Relaxed structures from a DFT study of the reaction Si-H* + SiPh(OMe)3 → Si-SiPh(OMe)2* + MeOH (ligand exchange on a hydrogen-ended surface) on Si(100)-(2×1), with one H on each dimer atom

They can include metastable forms and reference structures, such as a clean host or a free molecule. Learned potentials proposed many of the starting structures, and made any amorphous part.

A slab (H24Si56), relaxed in r2SCAN+rVV10 with the first 32 atoms held:
80
Lattice="10.8715 0 0 0 10.8715 0 0 0 32.5" pbc="T T F"
H 0.806 0.806 6.005
H 6.239 0.804 6
H 1.912 1.912 6.005
H 7.35 1.914 6
H 3.524 3.524 6.005
H 8.957 3.522 6
H 4.63 4.63 6.005
H 10.068 4.632 6
H 0.804 6.239 6
H 6.242 6.242 6.005
H 7.348 7.348 6.005
H 1.914 7.35 6
H 3.522 8.957 6
H 8.959 8.959 6.005
H 4.632 10.068 6
H 10.066 10.066 6.005
Si 0 0 6.928
Si 5.436 0 6.928
Si 2.718 2.718 6.928
Si 8.154 2.718 6.928
Si 0 5.436 6.928
Si 5.436 5.436 6.928
Si 2.718 8.154 6.928
Si 8.154 8.154 6.928
Si 4.077 1.359 8.287
Si 9.513 1.359 8.287
Si 1.359 4.077 8.287
Si 6.795 4.077 8.287
Si 4.077 6.795 8.287
Si 9.513 6.795 8.287
Si 1.359 9.513 8.287
Si 6.795 9.513 8.287
Si 8.13 0.023 9.643
Si 5.459 2.695 9.643
Si 10.848 2.741 9.643
Si 8.177 5.413 9.643
Si 2.694 5.459 9.643
Si 0.023 8.13 9.643
Si 5.412 8.177 9.643
Si 2.741 10.848 9.643
Si 1.359 1.359 10.917
Si 4.076 4.077 10.917
Si 6.795 6.794 10.917
Si 9.512 9.513 10.917
Si 6.795 1.359 11.084
Si 9.512 4.077 11.084
Si 1.359 6.795 11.084
Si 4.077 9.513 11.084
Si 0 0 12.232
Si 2.718 2.718 12.232
Si 5.436 5.435 12.232
Si 8.154 8.153 12.232
Si 5.435 0 12.485
Si 8.153 2.718 12.485
Si 0 5.436 12.485
Si 2.718 8.153 12.485
Si 9.59 1.282 13.724
Si 3.999 1.436 13.725
Si 1.436 4 13.725
Si 6.717 4.154 13.725
Si 4.154 6.717 13.725
Si 9.435 6.872 13.725
Si 6.872 9.435 13.725
Si 1.281 9.589 13.725
Si 2.21 0.507 14.944
Si 0.507 2.21 14.944
Si 4.928 3.225 14.944
Si 3.225 4.928 14.944
Si 7.646 5.943 14.944
Si 5.943 7.646 14.943
Si 10.363 8.661 14.944
Si 8.661 10.364 14.943
H 2.588 0.13 16.338
H 0.129 2.588 16.338
H 5.306 2.847 16.338
H 2.848 5.306 16.338
H 8.023 5.565 16.338
H 5.565 8.024 16.337
H 10.741 8.284 16.338
H 8.282 10.742 16.337

A slab (C9H38O3Si57), relaxed in r2SCAN+rVV10 with the first 32 atoms held:
107
Lattice="10.8715 0 0 0 10.8715 0 0 0 32.5" pbc="T T F"
H 0.806 0.806 6.005
H 6.239 0.804 6
H 1.912 1.912 6.005
H 7.35 1.914 6
H 3.524 3.524 6.005
H 8.957 3.522 6
H 4.63 4.63 6.005
H 10.068 4.632 6
H 0.804 6.239 6
H 6.242 6.242 6.005
H 7.348 7.348 6.005
H 1.914 7.35 6
H 3.522 8.957 6
H 8.959 8.959 6.005
H 4.632 10.068 6
H 10.066 10.066 6.005
Si 0 0 6.928
Si 5.436 0 6.928
Si 2.718 2.718 6.928
Si 8.154 2.718 6.928
Si 0 5.436 6.928
Si 5.436 5.436 6.928
Si 2.718 8.154 6.928
Si 8.154 8.154 6.928
Si 4.077 1.359 8.287
Si 9.513 1.359 8.287
Si 1.359 4.077 8.287
Si 6.795 4.077 8.287
Si 4.077 6.795 8.287
Si 9.513 6.795 8.287
Si 1.359 9.513 8.287
Si 6.795 9.513 8.287
Si 8.128 0.024 9.643
Si 5.458 2.695 9.644
Si 10.849 2.742 9.643
Si 8.177 5.412 9.642
Si 2.695 5.457 9.645
Si 0.022 8.131 9.643
Si 5.413 8.177 9.643
Si 2.743 10.848 9.642
Si 1.363 1.361 10.914
Si 4.076 4.075 10.922
Si 6.794 6.793 10.916
Si 9.509 9.512 10.915
Si 6.792 1.36 11.086
Si 9.511 4.077 11.083
Si 1.358 6.793 11.083
Si 4.079 9.515 11.084
Si 0 0.004 12.221
Si 2.719 2.714 12.24
Si 5.437 5.435 12.236
Si 8.149 8.153 12.232
Si 5.435 0.002 12.49
Si 8.152 2.72 12.485
Si 10.869 5.434 12.484
Si 2.719 8.154 12.479
Si 9.59 1.283 13.715
Si 4 1.433 13.74
Si 1.432 3.999 13.728
Si 6.717 4.153 13.733
Si 4.154 6.722 13.725
Si 9.437 6.873 13.722
Si 6.873 9.439 13.727
Si 1.278 9.587 13.708
Si 2.197 0.499 14.937
Si 0.503 2.207 14.943
Si 3.222 4.933 14.942
Si 7.646 5.95 14.943
Si 5.942 7.652 14.946
Si 10.37 8.66 14.936
Si 8.672 10.362 14.928
Si 4.925 3.229 14.954
H 2.539 0.102 16.335
H 0.137 2.57 16.344
H 2.844 5.313 16.337
H 8.024 5.58 16.34
H 5.556 8.022 16.342
H 10.762 8.283 16.325
H 8.301 10.754 16.308
H 5.302 2.868 16.352
H 8.041 2.844 16.568
C 8.268 2.999 17.629
H 9.109 3.689 17.708
H 4.659 10.222 17.743
O 6.279 0.62 17.834
H 4.281 1.081 17.788
H 7.391 3.449 18.105
C 4.94 0.309 18.189
O 8.634 1.77 18.235
H 6.723 8.751 18.652
Si 7.568 0.687 18.82
H 7.905 6.599 18.813
C 7.796 8.745 18.821
C 8.459 7.526 18.908
C 8.49 9.956 18.931
C 9.834 7.499 19.114
C 9.876 9.907 19.126
H 10.353 6.549 19.18
C 10.541 8.691 19.223
H 10.439 10.832 19.188
H 4.809 0.259 19.272
H 0.744 8.672 19.369
O 6.968 1.13 20.278
H 8.572 1.9 21.358
C 7.763 1.169 21.453
H 8.197 0.188 21.67
H 7.122 1.463 22.285

A slab (C9H38O3Si57), relaxed in r2SCAN+rVV10 with the first 32 atoms held:
107
Lattice="10.8715 0 0 0 10.8715 0 0 0 32.5" pbc="T T F"
H 0.806 0.806 6.005
H 6.239 0.804 6
H 1.912 1.912 6.005
H 7.35 1.914 6
H 3.524 3.524 6.005
H 8.957 3.522 6
H 4.63 4.63 6.005
H 10.068 4.632 6
H 0.804 6.239 6
H 6.242 6.242 6.005
H 7.348 7.348 6.005
H 1.914 7.35 6
H 3.522 8.957 6
H 8.959 8.959 6.005
H 4.632 10.068 6
H 10.066 10.066 6.005
Si 0 0 6.928
Si 5.436 0 6.928
Si 2.718 2.718 6.928
Si 8.154 2.718 6.928
Si 0 5.436 6.928
Si 5.436 5.436 6.928
Si 2.718 8.154 6.928
Si 8.154 8.154 6.928
Si 4.077 1.359 8.287
Si 9.513 1.359 8.287
Si 1.359 4.077 8.287
Si 6.795 4.077 8.287
Si 4.077 6.795 8.287
Si 9.513 6.795 8.287
Si 1.359 9.513 8.287
Si 6.795 9.513 8.287
Si 8.131 0.021 9.644
Si 5.459 2.694 9.643
Si 10.849 2.742 9.643
Si 8.178 5.412 9.642
Si 2.692 5.46 9.643
Si 0.022 8.131 9.645
Si 5.413 8.177 9.643
Si 2.742 10.848 9.643
Si 1.36 1.359 10.916
Si 4.074 4.076 10.914
Si 6.796 6.795 10.915
Si 9.512 9.511 10.922
Si 6.795 1.357 11.083
Si 9.514 4.078 11.084
Si 1.357 6.795 11.086
Si 4.076 9.512 11.084
Si 0.003 0.002 12.232
Si 2.718 2.717 12.234
Si 5.433 5.436 12.223
Si 8.154 8.149 12.238
Si 8.156 2.716 12.48
Si 10.87 5.437 12.489
Si 2.716 8.155 12.485
Si 5.436 10.868 12.485
Si 9.59 1.282 13.723
Si 3.999 1.432 13.726
Si 1.438 4.003 13.727
Si 6.715 4.152 13.709
Si 4.157 6.72 13.718
Si 9.435 6.87 13.736
Si 6.871 9.434 13.728
Si 1.277 9.587 13.728
Si 2.209 0.505 14.947
Si 0.509 2.213 14.942
Si 4.933 3.223 14.936
Si 3.235 4.929 14.937
Si 7.635 5.935 14.936
Si 5.94 7.644 14.947
Si 8.661 10.365 14.943
Si 10.364 8.659 14.956
H 2.59 0.131 16.344
H 0.138 2.6 16.337
H 5.314 2.848 16.332
H 2.876 5.317 16.332
H 7.981 5.522 16.323
H 5.555 8.008 16.343
H 10.762 8.278 16.341
H 8.267 10.77 16.319
H 6.008 10.181 17.686
H 10.809 10.492 17.743
H 9.764 1.047 17.919
H 9.732 4.661 17.892
H 1.319 4.794 18.106
C 10.195 5.574 18.251
C 10.447 0.378 18.45
C 0.706 5.648 18.371
H 8.331 6.606 18.482
O 7.684 9.328 18.484
C 9.409 6.668 18.589
C 6.607 10.251 18.595
H 6.972 0.406 18.696
H 0.43 0.958 18.803
C 1.302 6.818 18.831
H 2.381 6.879 18.921
C 9.987 7.855 19.056
C 0.511 7.908 19.174
H 0.984 8.816 19.534
Si 8.924 9.29 19.539
H 5.98 10.011 19.458
O 9.802 10.668 19.57
O 8.286 9.145 21.03
H 9.781 8.23 22.152
C 9.09 9.078 22.2
H 9.663 9.998 22.334
H 8.429 8.943 23.055

A slab (C9H38O3Si57), relaxed in r2SCAN+rVV10 with the first 32 atoms held:
107
Lattice="10.8715 0 0 0 10.8715 0 0 0 32.5" pbc="T T F"
H 0.806 0.806 6.005
H 6.239 0.804 6
H 1.912 1.912 6.005
H 7.35 1.914 6
H 3.524 3.524 6.005
H 8.957 3.522 6
H 4.63 4.63 6.005
H 10.068 4.632 6
H 0.804 6.239 6
H 6.242 6.242 6.005
H 7.348 7.348 6.005
H 1.914 7.35 6
H 3.522 8.957 6
H 8.959 8.959 6.005
H 4.632 10.068 6
H 10.066 10.066 6.005
Si 0 0 6.928
Si 5.436 0 6.928
Si 2.718 2.718 6.928
Si 8.154 2.718 6.928
Si 0 5.436 6.928
Si 5.436 5.436 6.928
Si 2.718 8.154 6.928
Si 8.154 8.154 6.928
Si 4.077 1.359 8.287
Si 9.513 1.359 8.287
Si 1.359 4.077 8.287
Si 6.795 4.077 8.287
Si 4.077 6.795 8.287
Si 9.513 6.795 8.287
Si 1.359 9.513 8.287
Si 6.795 9.513 8.287
Si 8.129 0.024 9.642
Si 5.459 2.692 9.642
Si 10.85 2.741 9.644
Si 8.177 5.414 9.643
Si 2.696 5.458 9.642
Si 0.022 8.132 9.643
Si 5.412 8.178 9.645
Si 2.742 10.848 9.644
Si 1.362 1.359 10.919
Si 4.077 4.073 10.916
Si 6.795 6.795 10.918
Si 9.51 9.515 10.915
Si 6.79 1.355 11.085
Si 9.512 4.077 11.082
Si 1.362 6.798 11.08
Si 4.077 9.514 11.087
Si 0.001 0 12.229
Si 2.721 2.718 12.239
Si 5.438 5.428 12.228
Si 8.147 8.162 12.233
Si 5.433 -0.001 12.496
Si 8.151 2.714 12.478
Si 0.004 5.44 12.477
Si 2.719 8.154 12.486
Si 9.582 1.279 13.715
Si 4.003 1.44 13.742
Si 1.435 4.007 13.724
Si 6.722 4.146 13.722
Si 4.157 6.712 13.717
Si 9.444 6.88 13.709
Si 6.865 9.434 13.742
Si 1.279 9.588 13.727
Si 2.191 0.52 14.94
Si 0.492 2.22 14.93
Si 3.227 4.932 14.945
Si 7.662 5.941 14.916
Si 5.951 7.62 14.94
Si 10.361 8.663 14.948
Si 8.661 10.367 14.944
Si 4.935 3.233 14.958
H 0.123 2.591 16.331
H 2.848 5.317 16.338
H 8.052 5.592 16.309
H 10.74 8.278 16.34
H 8.293 10.763 16.327
H 2.523 0.161 16.35
H 5.317 2.872 16.357
H 5.585 7.911 16.352
H 5.267 0.458 16.754
H 4.495 9.732 16.854
C 5.057 10.481 17.413
H 9.166 3.945 17.669
H 9.051 1.497 17.866
O 6.262 9.886 17.865
C 8.348 3.488 18.213
H 4.432 10.833 18.241
C 8.28 2.106 18.328
H 7.411 5.361 18.692
C 7.365 4.283 18.792
C 7.236 1.49 19.032
O 8.559 9.779 18.958
Si 7.113 10.518 19.107
C 6.322 3.692 19.496
C 6.262 2.309 19.619
H 10.46 9.38 19.578
C 9.593 9.947 19.917
H 9.876 0.128 20.017
H 5.557 4.309 19.953
H 5.454 1.857 20.183
H 5.233 8.479 20.199
O 6.387 10.18 20.533
H 6.865 8.172 20.827
C 6.009 8.852 20.874
H 9.288 9.575 20.9
H 5.622 8.861 21.892

A slab (C9H38O3Si57), relaxed in r2SCAN+rVV10 with the first 32 atoms held:
107
Lattice="10.8715 0 0 0 10.8715 0 0 0 32.5" pbc="T T F"
H 0.806 0.806 6.006
H 6.239 0.804 6
H 1.912 1.912 6.006
H 7.35 1.914 6
H 3.524 3.524 6.006
H 8.957 3.522 6
H 4.63 4.63 6.006
H 10.068 4.632 6
H 0.804 6.239 6
H 6.242 6.242 6.006
H 7.348 7.348 6.006
H 1.914 7.35 6
H 3.522 8.957 6
H 8.959 8.959 6.006
H 4.632 10.068 6
H 10.066 10.066 6.006
Si 0 0 6.928
Si 5.436 0 6.928
Si 2.718 2.718 6.928
Si 8.154 2.718 6.928
Si 0 5.436 6.928
Si 5.436 5.436 6.928
Si 2.718 8.154 6.928
Si 8.154 8.154 6.928
Si 4.077 1.359 8.287
Si 9.513 1.359 8.287
Si 1.359 4.077 8.287
Si 6.795 4.077 8.287
Si 4.077 6.795 8.287
Si 9.513 6.795 8.287
Si 1.359 9.513 8.287
Si 6.795 9.513 8.287
Si 8.131 0.024 9.643
Si 5.46 2.696 9.643
Si 10.849 2.74 9.645
Si 8.178 5.41 9.642
Si 2.695 5.46 9.643
Si 0.025 8.132 9.644
Si 5.411 8.177 9.644
Si 2.738 10.849 9.644
Si 1.357 1.358 10.922
Si 4.078 4.079 10.917
Si 6.793 6.79 10.912
Si 9.516 9.516 10.917
Si 6.796 1.36 11.083
Si 9.513 4.077 11.086
Si 1.362 6.796 11.086
Si 4.071 9.512 11.084
Si 10.869 0.003 12.245
Si 2.722 2.719 12.23
Si 5.434 5.438 12.237
Si 8.157 8.146 12.218
Si 5.431 0.001 12.477
Si 8.156 2.717 12.488
Si 0.004 5.436 12.484
Si 2.714 8.157 12.494
Si 9.589 1.29 13.742
Si 3.997 1.432 13.724
Si 1.437 3.996 13.722
Si 6.718 4.151 13.725
Si 4.153 6.72 13.734
Si 9.441 6.875 13.718
Si 6.873 9.433 13.696
Si 1.277 9.592 13.739
Si 4.929 3.22 14.944
Si 3.225 4.925 14.946
Si 7.656 5.941 14.935
Si 5.96 7.647 14.929
Si 8.643 10.362 14.931
Si 2.214 0.507 14.953
Si 0.516 2.215 14.957
Si 10.352 8.665 14.952
H 2.612 0.134 16.336
H 0.163 2.631 16.344
H 5.309 2.842 16.34
H 2.846 5.299 16.343
H 8.03 5.571 16.334
H 5.62 8.031 16.331
H 10.706 8.274 16.347
H 8.184 10.721 16.3
H 8.884 2.148 17.418
H 3.84 7.8 17.865
H 8.135 8.975 17.89
O 10.058 0.606 18.057
H 1.416 8.063 18.239
C 3.448 8.747 18.219
C 9.01 1.532 18.31
H 5.374 9.699 18.283
C 2.082 8.896 18.427
H 8.064 1.019 18.514
C 4.309 9.812 18.459
C 3.804 0.153 18.916
C 8.533 8.674 18.864
O 9.933 8.897 18.922
C 1.553 10.113 18.871
H 8.35 7.608 19.002
C 2.437 0.3 19.118
H 4.473 0.985 19.104
Si 10.613 10.369 19.114
H 9.253 2.171 19.161
H 2.051 1.255 19.461
H 8.003 9.225 19.649
O 10.248 0.118 20.586
H 10.075 9.317 21.815
C 10.561 10.296 21.786
H 0.769 10.155 21.888
H 10.202 0.022 22.624

A slab (C8H34O2Si57), relaxed in r2SCAN+rVV10 with the first 32 atoms held:
101
Lattice="10.8715 0 0 0 10.8715 0 0 0 32.5" pbc="T T F"
H 0.806 0.806 6.005
H 6.239 0.804 6
H 1.912 1.912 6.005
H 7.35 1.914 6
H 3.524 3.524 6.005
H 8.957 3.522 6
H 4.63 4.63 6.005
H 10.068 4.632 6
H 0.804 6.239 6
H 6.242 6.242 6.005
H 7.348 7.348 6.005
H 1.914 7.35 6
H 3.522 8.957 6
H 8.959 8.959 6.005
H 4.632 10.068 6
H 10.066 10.066 6.005
Si 0 0 6.928
Si 5.436 0 6.928
Si 2.718 2.718 6.928
Si 8.154 2.718 6.928
Si 0 5.436 6.928
Si 5.436 5.436 6.928
Si 2.718 8.154 6.928
Si 8.154 8.154 6.928
Si 4.077 1.359 8.287
Si 9.513 1.359 8.287
Si 1.359 4.077 8.287
Si 6.795 4.077 8.287
Si 4.077 6.795 8.287
Si 9.513 6.795 8.287
Si 1.359 9.513 8.287
Si 6.795 9.513 8.287
Si 8.13 0.023 9.644
Si 5.462 2.693 9.641
Si 10.849 2.741 9.645
Si 8.178 5.41 9.644
Si 2.692 5.46 9.642
Si 0.019 8.134 9.643
Si 5.413 8.177 9.644
Si 2.741 10.849 9.644
Si 1.359 1.359 10.921
Si 4.076 4.072 10.908
Si 6.797 6.794 10.916
Si 9.512 9.516 10.922
Si 6.796 1.36 11.086
Si 9.51 4.073 11.088
Si 1.352 6.796 11.08
Si 4.081 9.517 11.084
Si 10.865 0.008 12.241
Si 2.726 2.714 12.231
Si 5.431 5.433 12.22
Si 8.151 8.155 12.235
Si 5.441 0.004 12.491
Si 8.156 2.711 12.495
Si 10.867 5.436 12.484
Si 2.712 8.158 12.472
Si 4.006 1.436 13.736
Si 1.436 3.998 13.711
Si 6.708 4.15 13.716
Si 4.142 6.718 13.701
Si 9.433 6.874 13.73
Si 6.88 9.444 13.728
Si 1.286 9.594 13.719
Si 9.589 1.28 13.752
Si 2.211 0.509 14.944
Si 0.519 2.22 14.948
Si 4.919 3.238 14.945
Si 3.216 4.938 14.93
Si 7.617 5.953 14.921
Si 5.917 7.658 14.918
Si 10.373 8.666 14.94
Si 8.658 10.361 14.985
H 2.58 0.123 16.34
H 0.199 2.633 16.341
H 5.289 2.896 16.349
H 2.839 5.321 16.325
H 7.962 5.579 16.323
H 5.513 8.02 16.308
H 10.77 8.281 16.33
O 6.434 0.325 17.059
H 7.689 2.974 17.107
H 8.265 7.95 17.074
Si 8.042 0.014 17.195
C 8.565 2.768 17.718
H 4.604 0.805 17.829
C 8.963 1.444 17.944
H 8.955 4.846 18.091
C 8.023 8.306 18.082
C 5.621 0.645 18.186
O 8.372 9.667 18.246
C 9.277 3.827 18.268
H 6.956 8.147 18.256
C 10.104 1.215 18.723
H 5.973 1.556 18.679
H 8.596 7.718 18.8
H 10.423 0.197 18.913
H 5.621 10.699 18.912
C 10.411 3.581 19.035
C 10.825 2.274 19.261
H 0.098 4.409 19.456
H 0.836 2.079 19.859

A slab (C8H34O2Si57), relaxed in r2SCAN+rVV10 with the first 32 atoms held:
101
Lattice="10.8715 0 0 0 10.8715 0 0 0 32.5" pbc="T T F"
H 0.806 0.806 6.005
H 6.239 0.804 6
H 1.912 1.912 6.005
H 7.35 1.914 6
H 3.524 3.524 6.005
H 8.957 3.522 6
H 4.63 4.63 6.005
H 10.068 4.632 6
H 0.804 6.239 6
H 6.242 6.242 6.005
H 7.348 7.348 6.005
H 1.914 7.35 6
H 3.522 8.957 6
H 8.959 8.959 6.005
H 4.632 10.068 6
H 10.066 10.066 6.005
Si 0 0 6.928
Si 5.436 0 6.928
Si 2.718 2.718 6.928
Si 8.154 2.718 6.928
Si 0 5.436 6.928
Si 5.436 5.436 6.928
Si 2.718 8.154 6.928
Si 8.154 8.154 6.928
Si 4.077 1.359 8.287
Si 9.513 1.359 8.287
Si 1.359 4.077 8.287
Si 6.795 4.077 8.287
Si 4.077 6.795 8.287
Si 9.513 6.795 8.287
Si 1.359 9.513 8.287
Si 6.795 9.513 8.287
Si 8.13 0.023 9.645
Si 5.46 2.693 9.643
Si 10.849 2.741 9.643
Si 8.177 5.411 9.642
Si 2.695 5.46 9.644
Si 0.022 8.133 9.644
Si 5.412 8.178 9.644
Si 2.742 10.848 9.642
Si 1.361 1.358 10.916
Si 4.08 4.077 10.915
Si 6.794 6.793 10.913
Si 9.513 9.515 10.921
Si 6.793 1.357 11.086
Si 9.511 4.075 11.083
Si 1.359 6.799 11.083
Si 4.076 9.514 11.086
Si 0 0.006 12.235
Si 2.721 2.718 12.229
Si 5.438 5.434 12.231
Si 8.152 8.15 12.229
Si 5.433 0 12.491
Si 8.153 2.714 12.487
Si 10.869 5.439 12.478
Si 2.715 8.16 12.489
Si 9.582 1.276 13.728
Si 3.997 1.439 13.732
Si 1.434 4.004 13.711
Si 6.721 4.151 13.725
Si 4.153 6.719 13.72
Si 9.438 6.874 13.721
Si 6.872 9.429 13.723
Si 1.276 9.595 13.732
Si 2.199 0.52 14.948
Si 0.496 2.226 14.934
Si 4.925 3.238 14.942
Si 3.218 4.934 14.935
Si 7.653 5.937 14.938
Si 5.948 7.633 14.941
Si 10.353 8.666 14.946
Si 8.642 10.37 14.962
H 5.458 10.775 16.151
H 2.575 0.151 16.347
H 0.132 2.645 16.321
H 5.299 2.886 16.344
H 2.838 5.31 16.33
H 8.029 5.565 16.337
H 5.574 7.982 16.342
H 10.743 8.272 16.332
O 8.169 1.76 17.12
Si 8.157 0.119 17.176
C 5.468 10.739 17.248
H 5.16 0.847 17.625
H 4.747 9.988 17.572
O 6.745 10.384 17.752
H 10.86 1.031 17.895
H 8.489 3.538 18.079
C 8.006 2.581 18.274
C 9.465 10.311 18.303
C 10.71 0.075 18.388
H 6.944 2.755 18.468
H 8.348 8.567 18.89
C 9.303 9.078 18.946
H 1.845 0.009 19.149
C 0.889 10.372 19.092
H 8.46 2.124 19.158
C 10.354 8.499 19.647
C 0.713 9.143 19.717
H 10.218 7.54 20.134
H 1.534 8.687 20.258

A slab (C8H34O2Si57), relaxed in r2SCAN+rVV10 with the first 32 atoms held:
101
Lattice="10.8715 0 0 0 10.8715 0 0 0 32.5" pbc="T T F"
H 0.806 0.806 6.005
H 6.239 0.804 6
H 1.912 1.912 6.005
H 7.35 1.914 6
H 3.524 3.524 6.005
H 8.957 3.522 6
H 4.63 4.63 6.005
H 10.068 4.632 6
H 0.804 6.239 6
H 6.242 6.242 6.005
H 7.348 7.348 6.005
H 1.914 7.35 6
H 3.522 8.957 6
H 8.959 8.959 6.005
H 4.632 10.068 6
H 10.066 10.066 6.005
Si 0 0 6.928
Si 5.436 0 6.928
Si 2.718 2.718 6.928
Si 8.154 2.718 6.928
Si 0 5.436 6.928
Si 5.436 5.436 6.928
Si 2.718 8.154 6.928
Si 8.154 8.154 6.928
Si 4.077 1.359 8.287
Si 9.513 1.359 8.287
Si 1.359 4.077 8.287
Si 6.795 4.077 8.287
Si 4.077 6.795 8.287
Si 9.513 6.795 8.287
Si 1.359 9.513 8.287
Si 6.795 9.513 8.287
Si 8.129 0.024 9.645
Si 5.458 2.695 9.644
Si 10.847 2.741 9.643
Si 8.176 5.413 9.642
Si 2.695 5.459 9.646
Si 0.021 8.131 9.644
Si 5.413 8.176 9.644
Si 2.746 10.847 9.639
Si 1.367 1.36 10.907
Si 4.079 4.077 10.921
Si 6.794 6.792 10.919
Si 9.511 9.513 10.919
Si 6.792 1.36 11.087
Si 9.508 4.076 11.082
Si 1.357 6.796 11.084
Si 4.078 9.514 11.084
Si 0.012 0.002 12.22
Si 2.714 2.719 12.233
Si 5.441 5.429 12.24
Si 8.146 8.157 12.235
Si 5.432 0.003 12.49
Si 8.15 2.72 12.488
Si 10.865 5.436 12.48
Si 2.718 8.157 12.483
Si 9.598 1.282 13.699
Si 3.992 1.436 13.73
Si 1.424 3.999 13.721
Si 6.719 4.148 13.746
Si 4.155 6.721 13.719
Si 9.431 6.872 13.72
Si 6.863 9.437 13.733
Si 1.283 9.592 13.724
Si 2.198 0.514 14.949
Si 0.493 2.214 14.945
Si 4.909 3.233 14.945
Si 3.212 4.937 14.931
Si 7.644 5.951 14.949
Si 10.361 8.661 14.935
Si 8.67 10.369 14.918
Si 5.934 7.647 14.953
H 2.576 0.14 16.345
H 0.111 2.601 16.336
H 2.836 5.316 16.328
H 8.037 5.592 16.346
H 5.537 8 16.346
H 10.733 8.283 16.332
H 5.233 2.866 16.354
O 7.812 1.849 16.887
Si 8.277 0.281 17.071
H 5.344 0.64 17.392
H 7.06 3.588 17.66
O 9.719 0.121 17.84
C 5.615 10.607 17.929
C 7.667 2.743 17.984
C 6.961 10.222 18.004
H 8.646 3.116 18.301
C 4.62 9.843 18.526
H 3.584 10.152 18.453
H 8.309 8.712 18.744
C 7.275 9.039 18.686
H 7.172 2.261 18.834
C 9.969 0.39 19.211
C 4.953 8.674 19.202
H 10.419 1.38 19.321
C 6.281 8.272 19.282
H 10.67 10.515 19.589
H 4.175 8.073 19.659
H 9.054 0.344 19.81
H 6.541 7.356 19.801

A slab (C8H34O2Si57), relaxed in r2SCAN+rVV10 with the first 32 atoms held:
101
Lattice="10.8715 0 0 0 10.8715 0 0 0 32.5" pbc="T T F"
H 0.806 0.806 6.006
H 6.239 0.804 6
H 1.912 1.912 6.006
H 7.35 1.914 6
H 3.524 3.524 6.006
H 8.957 3.522 6
H 4.63 4.63 6.006
H 10.068 4.632 6
H 0.804 6.239 6
H 6.242 6.242 6.006
H 7.348 7.348 6.006
H 1.914 7.35 6
H 3.522 8.957 6
H 8.959 8.959 6.006
H 4.632 10.068 6
H 10.066 10.066 6.006
Si 0 0 6.928
Si 5.436 0 6.928
Si 2.718 2.718 6.928
Si 8.154 2.718 6.928
Si 0 5.436 6.928
Si 5.436 5.436 6.928
Si 2.718 8.154 6.928
Si 8.154 8.154 6.928
Si 4.077 1.359 8.287
Si 9.513 1.359 8.287
Si 1.359 4.077 8.287
Si 6.795 4.077 8.287
Si 4.077 6.795 8.287
Si 9.513 6.795 8.287
Si 1.359 9.513 8.287
Si 6.795 9.513 8.287
Si 8.131 0.024 9.645
Si 5.461 2.692 9.641
Si 10.848 2.74 9.644
Si 8.177 5.413 9.644
Si 2.694 5.462 9.642
Si 0.02 8.134 9.643
Si 5.413 8.176 9.645
Si 2.744 10.848 9.644
Si 1.36 1.357 10.916
Si 4.081 4.078 10.908
Si 6.795 6.795 10.92
Si 9.51 9.513 10.922
Si 6.794 1.357 11.087
Si 9.508 4.072 11.084
Si 1.358 6.801 11.08
Si 4.081 9.515 11.088
Si 10.87 0.002 12.235
Si 2.721 2.723 12.221
Si 5.44 5.427 12.231
Si 8.145 8.16 12.24
Si 8.15 2.712 12.492
Si 10.867 5.441 12.472
Si 2.717 8.158 12.484
Si 5.442 10.87 12.495
Si 9.582 1.273 13.728
Si 4.003 1.446 13.716
Si 1.435 4.013 13.702
Si 6.718 4.147 13.736
Si 4.156 6.718 13.71
Si 9.431 6.868 13.718
Si 1.28 9.592 13.731
Si 6.875 9.437 13.752
Si 2.201 0.536 14.921
Si 0.496 2.236 14.919
Si 4.915 3.235 14.945
Si 3.216 4.939 14.931
Si 7.645 5.942 14.943
Si 5.934 7.634 14.947
Si 10.359 8.652 14.94
Si 8.665 10.367 14.984
H 2.576 0.193 16.324
H 0.133 2.638 16.31
H 5.256 2.863 16.349
H 2.832 5.319 16.324
H 8.032 5.575 16.339
H 5.52 7.953 16.339
H 10.743 8.254 16.329
H 0.188 10.783 17.05
H 5.179 0.469 17.12
O 7.826 1.718 17.056
Si 8.14 0.111 17.194
C 5.386 10.456 17.718
H 7.351 3.552 17.82
C 6.71 10.058 17.939
C 10.723 0.108 18.074
H 3.308 10.058 18.085
C 7.51 2.536 18.181
O 9.358 10.652 18.244
H 0.035 1.162 18.3
C 4.328 9.735 18.257
H 6.601 2.187 18.679
C 6.94 8.906 18.703
H 0.44 10.36 18.753
H 8.331 2.537 18.904
H 7.959 8.586 18.888
C 4.574 8.592 19.009
C 5.882 8.176 19.229
H 3.747 8.025 19.42
H 6.078 7.285 19.814
